Relaxed surfaces of RuRh3Al4 (Im-3m)

Miller indices refer to the conventional cell with roughly a = 6.0 Å. A slab's termination, or an adsorbate's site, needn't be the most stable one. Unless it was free, the lattice is the bulk crystal's, which may come from another functional.

A (110) slab (12 Al, 9 Rh and 3 Ru atoms), relaxed in r2SCAN with the first 8 atoms held:
24
Lattice="5.1532 0 0 -1.7177 4.8585 0 0 0 24.939" pbc="T T F"
Rh 0 0 11.418
Al 2.577 0 11.418
Al -0.859 2.429 11.418
Ru 1.718 2.429 11.418
Al 0.859 1.215 13.521
Rh 3.435 1.215 13.521
Rh 0 3.644 13.521
Al 2.577 3.644 13.521
Al 2.577 0 7.196
Al -0.859 2.429 7.196
Ru 0 0 7.257
Rh 1.718 2.429 7.275
Al 0.866 1.224 9.293
Rh 3.448 1.206 9.344
Al 2.57 3.634 9.293
Rh -0.013 3.653 9.344
Ru 0 0 15.6
Al 2.577 0 15.644
Al -0.859 2.429 15.644
Rh 1.718 2.429 15.589
Al 0.841 1.189 17.723
Rh 3.414 1.23 17.671
Rh 0.022 3.628 17.671
Al 2.595 3.669 17.723

A (211) slab (20 Al, 15 Rh and 5 Ru atoms), relaxed in r2SCAN:
40
Lattice="5.1532 0 0 0 8.4152 0 0 0 26.5662" pbc="T T F"
Al 2.623 2.089 7.345
Rh 0.077 2.124 7.382
Al 0.842 8.394 8.416
Ru 3.405 0.017 8.47
Al 0.818 4.23 8.463
Rh 3.372 4.185 8.479
Rh 1.702 6.323 9.596
Al 4.282 6.302 9.576
Rh 1.706 2.092 9.729
Al 4.281 2.106 9.657
Al 2.565 4.226 10.85
Ru 5.143 4.21 10.866
Al 2.57 8.399 10.855
Rh 5.14 8.408 10.861
Al 0.868 6.314 12.028
Al 0.852 2.101 12.091
Rh 3.435 2.109 12.075
Rh 3.441 6.311 12.079
Rh 1.718 4.224 13.283
Al 4.294 4.216 13.283
Ru 1.718 8.401 13.283
Al 4.294 8.413 13.283
Rh 0.001 2.109 14.491
Al 2.584 2.101 14.475
Al 2.567 6.314 14.538
Rh 5.147 6.311 14.487
Al 0.87 4.226 15.716
Ru 3.445 4.21 15.7
Al 0.865 8.399 15.711
Rh 3.449 8.408 15.706
Rh 1.729 2.092 16.837
Al 4.308 2.106 16.909
Rh 1.734 6.323 16.971
Al 4.306 6.302 16.99
Ru 0.03 0.017 18.096
Rh 0.063 4.185 18.087
Al 2.617 4.23 18.103
Al 2.593 8.394 18.15
Al 0.812 2.089 19.221
Rh 3.358 2.124 19.184

A (321) slab (28 Al, 21 Rh and 7 Ru atoms), relaxed in r2SCAN with the first 24 atoms held:
56
Lattice="5.1532 0 0 -1.7177 12.8544 0 0 0 26.3474" pbc="T T F"
Rh 0 1.377 11.186
Al 2.577 1.377 11.186
Al -0.859 7.804 11.186
Rh 1.718 7.804 11.186
Rh 0 5.509 11.981
Al 2.577 5.509 11.981
Al -0.859 11.936 11.981
Ru 1.718 11.936 11.981
Al 0.859 3.214 12.776
Rh 3.435 3.214 12.776
Rh 0 9.641 12.776
Al 2.577 9.641 12.776
Rh 1.718 0.918 13.571
Al 4.294 0.918 13.571
Al 0.859 7.345 13.571
Ru 3.435 7.345 13.571
Rh 1.718 5.05 14.366
Al 4.294 5.05 14.366
Al 0.859 11.477 14.366
Rh 3.435 11.477 14.366
Ru 0 2.755 15.162
Al 2.577 2.755 15.162
Al -0.859 9.182 15.162
Rh 1.718 9.182 15.162
Ru -1.625 12.815 7.317
Al 0.927 12.805 7.318
Al -0.829 10.54 8.015
Rh 1.748 10.562 8.094
Al 0.859 1.837 8.794
Ru 0.014 8.276 8.849
Al 2.594 8.252 8.776
Rh 3.418 1.771 8.858
Al 0.849 5.952 9.561
Al 2.58 12.388 9.61
Rh 3.416 6.002 9.656
Rh -0.016 12.372 9.665
Al 4.276 3.693 10.291
Ru 1.702 3.673 10.362
Al 0.869 10.088 10.388
Rh 3.443 10.09 10.429
Rh 3.45 0.452 15.921
Al 0.868 0.48 15.956
Rh 0.042 6.874 16.004
Al 2.612 6.876 16.002
Rh 3.444 4.58 16.703
Ru 0.013 11.044 16.684
Al 2.592 11.021 16.741
Al 0.853 4.572 16.772
Rh 1.754 2.28 17.489
Al 4.321 2.325 17.547
Al 0.87 8.749 17.543
Rh 3.479 8.743 17.497
Rh 0.008 0.031 18.265
Al 2.577 0.005 18.322
Al -0.864 10.621 18.998
Rh 1.692 10.6 18.998

A (310) slab (24 Al, 18 Rh and 6 Ru atoms), relaxed in r2SCAN with the first 16 atoms held:
48
Lattice="5.9504 0 0 -2.9752 9.4084 0 0 0 24.7693" pbc="T T F"
Al 1.488 0 10.973
Al 4.463 0 10.973
Rh 0 4.704 10.973
Rh 2.975 4.704 10.973
Al 1.488 2.823 11.914
Al 4.463 2.823 11.914
Rh 0 7.527 11.914
Ru 2.975 7.527 11.914
Rh 0 0.941 12.855
Rh 2.975 0.941 12.855
Al -1.488 5.645 12.855
Al 1.488 5.645 12.855
Ru 0 3.763 13.796
Rh 2.975 3.763 13.796
Al -1.488 8.468 13.796
Al 1.488 8.468 13.796
Rh 2.975 2.861 7.347
Al -1.462 7.37 7.35
Al 1.462 7.37 7.35
Rh 0 2.837 7.358
Al 1.511 1.034 8.133
Al 4.439 1.034 8.133
Ru 0 5.634 8.187
Rh 2.975 5.67 8.186
Rh 0 8.528 9.024
Rh 2.975 8.552 8.976
Al 1.498 3.776 9.095
Al 4.452 3.776 9.095
Al -1.49 6.589 10.02
Al 1.49 6.589 10.02
Rh 0 1.875 10.055
Ru 2.975 1.876 10.062
Rh 0 6.599 14.71
Rh 2.975 6.59 14.713
Al 1.486 1.892 14.756
Al 4.465 1.892 14.756
Al -1.472 4.695 15.673
Al 1.472 4.695 15.673
Rh 2.975 9.34 15.734
Ru 0 9.351 15.749
Rh 0 2.798 16.623
Rh 2.975 2.843 16.6
Al -1.489 7.449 16.653
Al 1.489 7.449 16.653
Al 1.505 1.065 17.397
Al 4.446 1.065 17.397
Rh 0 5.634 17.412
Ru 2.975 5.582 17.428
